Relaxed structures from a DFT study of the fcc Ir(111) / about 10 Å of melt-quenched TaN / fcc Ir(111) junction

They can include metastable forms and reference structures, such as a clean host or a free molecule. Learned potentials proposed many of the starting structures, and made any amorphous part.

One of the parted halves (Ir72N32Ta32), relaxed in r2SCAN with the first 24 atoms held:
136
Lattice="9.4182 0 0 -4.7091 8.1564 0 0 0 44" pbc="T T F"
Ir 3.139 0 6.5
Ir 7.849 0 6.5
Ir 0.785 1.359 6.5
Ir 5.494 1.359 6.5
Ir -1.57 2.719 6.5
Ir 3.139 2.719 6.5
Ir 0.785 4.078 6.5
Ir 5.494 4.078 6.5
Ir -1.57 5.438 6.5
Ir 3.139 5.438 6.5
Ir -3.924 6.797 6.5
Ir 0.785 6.797 6.5
Ir 1.57 0 8.72
Ir 6.279 0 8.72
Ir -0.785 1.359 8.72
Ir 3.924 1.359 8.72
Ir 1.57 2.719 8.72
Ir 6.279 2.719 8.72
Ir -0.785 4.078 8.72
Ir 3.924 4.078 8.72
Ir -3.139 5.438 8.72
Ir 1.57 5.438 8.72
Ir -0.785 6.797 8.72
Ir 3.924 6.797 8.72
Ir 9.412 0.007 10.917
Ir 2.36 1.358 10.927
Ir 7.06 1.355 10.911
Ir 0.003 2.716 10.92
Ir 4.711 2.718 10.911
Ir 2.353 4.085 10.913
Ir 7.06 4.07 10.906
Ir 0.008 5.436 10.909
Ir 4.711 5.444 10.914
Ir -2.349 6.796 10.922
Ir 2.355 6.791 10.922
Ir 0 8.147 10.912
Ir 5.488 1.338 13.101
Ir -1.564 2.713 13.12
Ir 3.136 2.746 13.135
Ir 0.809 4.076 13.132
Ir 5.479 4.077 13.111
Ir -1.583 5.432 13.106
Ir -3.935 6.828 13.13
Ir 0.808 6.792 13.137
Ir 3.145 0.002 13.16
Ir 0.791 1.363 13.166
Ir 3.156 5.423 13.16
Ir 3.138 8.14 13.152
Ir 3.984 1.423 15.31
Ir 6.307 2.659 15.342
Ir -0.829 4.117 15.329
Ir -3.158 5.487 15.309
Ir -0.715 6.733 15.313
Ir 8.588 1.382 15.354
Ir 1.631 2.81 15.392
Ir 3.899 6.772 15.4
Ir 1.605 0.075 15.461
Ir 1.594 5.479 15.497
Ir 1.59 8.155 15.646
Ir 3.981 4.066 15.821
N 1.612 3.149 17.449
Ta 6.548 4.026 17.422
Ta -0.787 8.082 17.475
N 1.978 0.361 17.582
Ta 0.379 1.639 17.64
Ta -3.874 6.835 17.621
Ta 0.147 4.705 17.727
Ta 6.881 1.205 17.839
Ta 2.535 6.517 17.923
N -1.226 3.004 18.223
N 8.607 0.009 18.283
Ta 3.446 3.743 18.322
N -2.222 5.693 18.316
N 0.291 6.592 18.54
N 5.027 1.037 18.684
N 4.21 5.649 18.748
N 5.504 3.456 19.083
N 1.896 4.834 19.092
N 0.398 1.866 19.933
N -3.329 7.338 19.858
Ta -1.291 6.333 19.981
N 2.98 2.585 20.105
Ta 5.721 5.237 20.178
Ta 1.137 7.729 20.16
N 7.081 1.198 20.251
Ta -1.512 2.997 20.274
Ta 4.086 7.918 20.436
Ta 4.946 2.08 20.603
Ta 1.372 3.835 20.782
N 3.934 0.063 20.927
Ta 2.044 0.894 20.858
N 0.717 5.941 21.342
N 6.239 3.719 21.544
N 4.423 5.99 21.571
N -0.365 3.489 21.888
N -2.143 6.143 21.944
Ta 2.506 6.382 22.405
N 2.499 4.252 22.481
N 8.305 0.059 22.573
N 4.529 2.156 22.74
Ta -0.359 7.013 22.688
Ta -0.059 1.786 22.935
Ta 4.614 4.243 22.859
N 1.877 0.596 22.977
Ta -3.932 7.08 23.025
Ta -1.759 4.479 23.122
Ta 6.284 1.036 23.324
Ta 2.587 2.475 23.528
N 7.519 2.542 23.777
N 1.427 7.161 24.014
N 5.947 5.131 24.138
N -0.906 5.974 24.42
N 0.796 2.531 24.717
N 3.614 3.861 24.887
N 4.795 7.554 24.948
N 5.667 1.094 25.264
Ta 4.441 5.662 25.59
Ta -0.315 7.572 25.62
Ta -1.041 2.358 25.653
Ta 1.513 0.548 25.808
Ta -2.098 5.098 25.846
Ta 2.551 7.811 25.755
Ta 1.797 3.838 26.101
Ta 4.535 2.432 26.161
Ir 3.297 0.768 27.83
Ir 0.916 2.103 27.836
Ir 5.564 4.774 27.783
Ir 3.236 6.174 27.755
Ir -1.386 6.319 27.85
Ir 7.986 0.822 27.868
Ir -1.479 3.526 27.858
Ir -3.802 7.517 27.901
Ir 0.947 7.553 27.862
Ir 0.833 4.914 28.054
Ir 3.219 3.474 28.165
Ir 5.685 2.135 28.286

One of the parted halves (Ir48), relaxed in r2SCAN with the first 24 atoms held:
48
Lattice="9.4182 0 0 -4.7091 8.1564 0 0 0 44" pbc="T T F"
Ir 3.42 1.086 34.654
Ir 8.129 1.086 34.654
Ir 1.065 2.446 34.654
Ir 5.774 2.446 34.654
Ir -1.289 3.805 34.654
Ir 3.42 3.805 34.654
Ir 1.065 5.165 34.654
Ir 5.774 5.165 34.654
Ir -1.289 6.524 34.654
Ir 3.42 6.524 34.654
Ir -3.644 7.884 34.654
Ir 1.065 7.884 34.654
Ir 1.85 1.086 36.874
Ir 6.559 1.086 36.874
Ir -0.505 2.446 36.874
Ir 4.205 2.446 36.874
Ir 1.85 3.805 36.874
Ir 6.559 3.805 36.874
Ir -0.505 5.165 36.874
Ir 4.205 5.165 36.874
Ir -2.859 6.524 36.874
Ir 1.85 6.524 36.874
Ir -0.505 7.884 36.874
Ir 4.205 7.884 36.874
Ir 1.851 1.086 30.289
Ir 6.56 1.086 30.289
Ir -0.505 2.446 30.289
Ir 4.204 2.445 30.289
Ir 1.851 3.805 30.289
Ir 6.56 3.805 30.289
Ir -0.504 5.165 30.289
Ir 4.205 5.164 30.289
Ir -2.859 6.524 30.29
Ir 1.85 6.524 30.289
Ir -0.504 7.883 30.289
Ir 4.205 7.883 30.289
Ir 0.277 1.086 32.469
Ir 4.987 1.086 32.469
Ir 2.632 2.446 32.47
Ir 7.341 2.446 32.47
Ir 0.278 3.805 32.469
Ir 4.987 3.805 32.469
Ir -2.077 5.165 32.47
Ir 2.633 5.165 32.469
Ir 0.277 6.524 32.47
Ir 4.986 6.524 32.469
Ir -2.077 7.884 32.469
Ir 2.632 7.884 32.469
